Relaxed crystal structures

MoSe2 (P31m), relaxed in r2SCAN+rVV10:
{"group": "P31m", "cell": {"a": 5.817, "c": 6.46}, "sites": [["Mo", "3c", 0.3892, 0, 0.5], ["Se", "1a", 0, 0, 0.6953], ["Se", "2b", "1/3", "2/3", 0.7702], ["Se", "3c", 0.6864, 0, 0.2416]]}

MoSe2 (C2/m), relaxed in r2SCAN+rVV10:
{"group": "C2/m", "cell": {"a": 13.927, "b": 3.293, "c": 5.934, "beta": 111.46}, "sites": [["Mo", "4i", 0.7569, 0, 0.1959], ["Se", "4i", 0.3933, 0, 0.2042], ["Se", "4i", 0.8568, 0, 0.669]]}

MoSe2 (Pnnm), relaxed in r2SCAN+rVV10:
{"group": "Pnnm", "cell": {"a": 5.525, "b": 6.31, "c": 3.293}, "sites": [["Mo", "2a", 0, 0, 0], ["Se", "4g", 0.1942, 0.358, 0]]}

MoSe (P63/m), relaxed in r2SCAN+rVV10:
{"group": "P6_3/m", "cell": {"a": 8.459, "c": 4.405}, "sites": [["Mo", "6h", 0.2075, 0.1489, 0.25], ["Se", "6h", 0.1116, 0.3988, 0.25]]}

MoSe3 (P21/m), relaxed in r2SCAN+rVV10:
{"group": "P2_1/m", "cell": {"a": 5.836, "b": 3.266, "c": 9.557, "beta": 107.21}, "sites": [["Mo", "2e", 0.2143, 0.25, 0.6939], ["Se", "2e", 0.7735, 0.25, 0.5161], ["Se", "2e", 0.4664, 0.25, 0.1762], ["Se", "2e", 0.9614, 0.25, 0.1633]]}

TiSe3 (P21/m), no spin, relaxed in r2SCAN+rVV10:
{"group": "P2_1/m", "cell": {"a": 5.328, "b": 3.551, "c": 9.28, "beta": 97.82}, "sites": [["Ti", "2e", 0.2857, 0.25, 0.6557], ["Se", "2e", 0.7629, 0.25, 0.5496], ["Se", "2e", 0.4535, 0.25, 0.1797], ["Se", "2e", 0.8867, 0.25, 0.1723]]}
